Relaxed structures from a DFT study of interstitial Cu at the intrinsic stacking fault on (111) in BN (F-43m)

They can include metastable forms and reference structures, such as a clean host or a free molecule. Learned potentials proposed many of the starting structures, and made any amorphous part.

A guest at one site (B132CuN132, charge +1), relaxed in r2SCAN:
265
Lattice="7.6573 -4.4209 0 0 8.8419 0 0 0 22.9619" pbc="T T T"
N 3.827 -2.21 1.53
N 6.382 -2.209 1.535
N 0 0.001 1.536
N 2.552 0 1.536
N 5.105 0 1.535
N 1.277 2.21 1.536
N 3.829 2.209 1.535
N 6.381 2.211 1.535
N 0 4.422 1.535
N 2.553 4.42 1.53
N 5.106 4.422 1.53
N 1.275 6.632 1.535
B 5.103 -2.944 2.042
B 3.828 -0.736 2.047
B 6.382 -0.736 2.049
B 5.105 1.473 2.049
B 7.656 1.474 2.049
B 1.276 3.684 2.047
B 3.832 3.685 2.042
B 6.381 3.685 2.047
B 2.551 5.892 2.042
B 1.275 -0.736 2.05
B 0.001 1.475 2.05
B 2.552 1.472 2.05
N 5.099 -2.942 3.606
N 1.275 -0.737 3.624
N 3.828 -0.738 3.616
N 6.382 -0.736 3.62
N 0 1.475 3.624
N 2.553 1.473 3.624
N 5.105 1.473 3.62
N 7.656 1.474 3.62
N 1.278 3.684 3.616
N 3.836 3.687 3.606
N 6.38 3.686 3.616
N 2.551 5.888 3.606
B 6.368 -3.676 4.117
B 5.103 -1.47 4.126
B 1.276 0.737 4.141
B 3.83 0.735 4.132
B 6.381 0.737 4.134
B 0.001 2.95 4.132
B 5.108 2.948 4.126
B 7.655 2.948 4.132
B 2.565 2.955 4.117
B 1.274 5.155 4.126
B 3.829 5.158 4.119
B 2.552 7.354 4.117
N 5.104 -1.469 5.702
N 1.276 0.737 5.74
N 3.833 0.729 5.713
N 6.381 0.737 5.708
N 5.109 2.946 5.702
N 7.648 2.948 5.713
N 0.004 2.956 5.712
N 2.582 2.969 5.672
N 1.273 5.155 5.702
N 3.829 5.158 5.694
N 6.348 5.173 5.672
N 2.556 7.333 5.672
B 6.371 -2.202 6.205
B 2.591 -0.073 6.2
B 5.112 0.001 6.227
B 7.653 0.007 6.227
B 3.841 2.215 6.205
B 6.378 2.204 6.227
B 1.32 2.281 6.2
B 2.561 4.438 6.214
B 5.086 4.42 6.213
B 7.574 4.424 6.2
B 1.274 6.619 6.205
B 3.839 6.616 6.214
N 2.682 -0.271 7.741
N 1.446 2.459 7.741
N 7.357 4.445 7.741
N 6.318 -2.163 7.79
N 5.127 0.004 7.805
N 7.643 0.018 7.805
N 3.901 2.242 7.79
N 6.373 2.19 7.805
N 5.06 4.416 7.802
N 2.57 4.462 7.802
N 1.267 6.554 7.79
N 3.855 6.596 7.802
Cu 1.276 0.737 8.063
B 3.915 -0.779 8.339
B 6.38 -0.711 8.33
B 5.127 1.462 8.33
B 7.635 1.461 8.33
B 6.301 3.631 8.339
B 3.833 3.733 8.327
B 1.27 3.781 8.339
B 2.592 5.867 8.327
B 5.061 5.874 8.327
B 7.274 -3.03 8.415
B 2.672 1.847 8.415
B 1.539 7.816 8.415
N 7.597 -2.956 9.91
N 3.848 -0.741 9.904
N 6.381 -0.733 9.895
N 2.575 1.531 9.91
N 5.108 1.472 9.895
N 7.654 1.472 9.895
N 1.27 3.703 9.904
N 3.829 3.696 9.901
N 6.368 3.67 9.904
N 2.562 5.889 9.901
N 5.095 5.889 9.901
N 1.314 8.058 9.91
B 5.113 -1.474 10.437
B 7.645 -1.457 10.428
B 1.276 0.737 10.421
B 3.849 0.74 10.428
B 6.381 0.737 10.432
B 5.101 2.941 10.437
B 7.65 2.929 10.428
B 1.272 5.165 10.437
B 3.829 5.158 10.439
B 2.591 -1.495 10.461
B 2.552 2.992 10.461
B 6.343 5.136 10.461
N 2.563 -1.478 12.007
N 5.11 -1.475 12
N 7.656 -1.473 11.992
N 1.276 0.737 11.977
N 3.829 0.737 11.992
N 6.381 0.737 11.996
N 5.101 2.944 12
N 2.551 2.959 12.007
N 1.275 5.163 12
N 3.829 5.158 12.003
N 6.371 5.151 12.007
N 0 7.368 11.992
B 7.653 -2.946 12.527
B 3.835 -0.736 12.536
B 6.381 -0.736 12.533
B 2.555 1.477 12.527
B 5.105 1.473 12.533
B 1.273 3.69 12.536
B 3.83 3.687 12.54
B 6.378 3.679 12.536
B -0.001 5.895 12.533
B 2.554 5.892 12.54
B 5.101 5.895 12.54
B 1.278 8.101 12.527
N 5.104 -2.947 14.099
N 1.276 -0.736 14.089
N 3.83 -0.736 14.096
N 6.382 -0.736 14.095
N 0.001 1.473 14.089
N 2.552 1.474 14.089
N 5.104 1.473 14.095
N 1.274 3.686 14.096
N 3.829 3.685 14.099
N 6.381 3.682 14.096
N 0 5.896 14.095
N 2.552 5.894 14.099
B 6.381 -3.685 14.623
B 2.553 -1.473 14.623
B 5.106 -1.473 14.625
B 1.276 0.737 14.619
B 3.829 0.737 14.622
B 6.381 0.737 14.623
B 0 2.948 14.622
B 2.552 2.948 14.623
B 5.105 2.946 14.625
B 1.275 5.159 14.625
B 3.829 5.158 14.628
B 0 7.368 14.622
N 6.382 -3.684 16.175
N 2.552 -1.473 16.175
N 5.105 -1.473 16.176
N 1.276 0.737 16.173
N 3.828 0.738 16.175
N 6.381 0.737 16.175
N 0 2.947 16.175
N 2.552 2.947 16.175
N 5.105 2.947 16.176
N 1.276 5.158 16.176
N 3.829 5.158 16.178
N 0.001 7.369 16.175
B 3.829 -2.21 16.699
B 6.381 -2.21 16.699
B 0 0 16.698
B 2.552 0.001 16.698
B 5.105 0.001 16.699
B 1.276 2.21 16.698
B 3.828 2.211 16.699
B 6.381 2.211 16.699
B 0 4.421 16.699
B 2.552 4.421 16.699
B 5.105 4.421 16.699
B 1.276 6.632 16.699
N 3.828 -2.21 18.255
N 6.381 -2.21 18.255
N 0 0 18.254
N 2.552 0 18.254
N 5.105 0.001 18.255
N 1.276 2.211 18.254
N 3.828 2.211 18.255
N 6.381 2.211 18.255
N 0 4.421 18.255
N 2.552 4.421 18.255
N 5.105 4.421 18.255
N 1.276 6.632 18.255
B 5.105 -2.947 18.775
B 1.276 -0.736 18.775
B 3.828 -0.736 18.775
B 6.381 -0.737 18.775
B 0 1.474 18.775
B 2.552 1.474 18.775
B 5.105 1.474 18.775
B 1.276 3.684 18.775
B 3.829 3.684 18.775
B 6.381 3.684 18.775
B 0 5.895 18.775
B 2.552 5.895 18.775
N 5.105 -2.947 20.334
N 1.276 -0.736 20.334
N 3.828 -0.736 20.334
N 6.381 -0.736 20.334
N 0 1.474 20.334
N 2.552 1.474 20.334
N 5.105 1.474 20.334
N 1.276 3.684 20.334
N 3.829 3.684 20.334
N 6.381 3.685 20.334
N 0 5.895 20.334
N 2.552 5.895 20.334
B 6.381 -3.684 20.852
B 2.552 -1.473 20.852
B 5.105 -1.473 20.852
B 1.276 0.737 20.852
B 3.828 0.737 20.852
B 6.381 0.737 20.852
B 0 2.948 20.852
B 2.552 2.947 20.852
B 5.105 2.947 20.852
B 1.276 5.158 20.852
B 3.829 5.158 20.852
B 0 7.369 20.852
N 6.382 -3.683 22.415
N 2.552 -1.473 22.415
N 5.105 -1.473 22.415
N 1.276 0.737 22.415
N 3.828 0.737 22.415
N 6.381 0.737 22.415
N 0 2.948 22.415
N 2.552 2.947 22.415
N 5.105 2.947 22.415
N 1.276 5.158 22.415
N 3.829 5.158 22.413
N 0 7.369 22.415
B 3.828 -2.21 22.929
B 6.382 -2.21 22.931
B 0 0.001 22.931
B 2.552 0 22.931
B 5.105 0 22.931
B 1.276 2.21 22.931
B 3.829 2.21 22.931
B 6.381 2.211 22.931
B 0 4.422 22.931
B 2.552 4.42 22.929
B 5.105 4.422 22.929
B 1.275 6.632 22.931
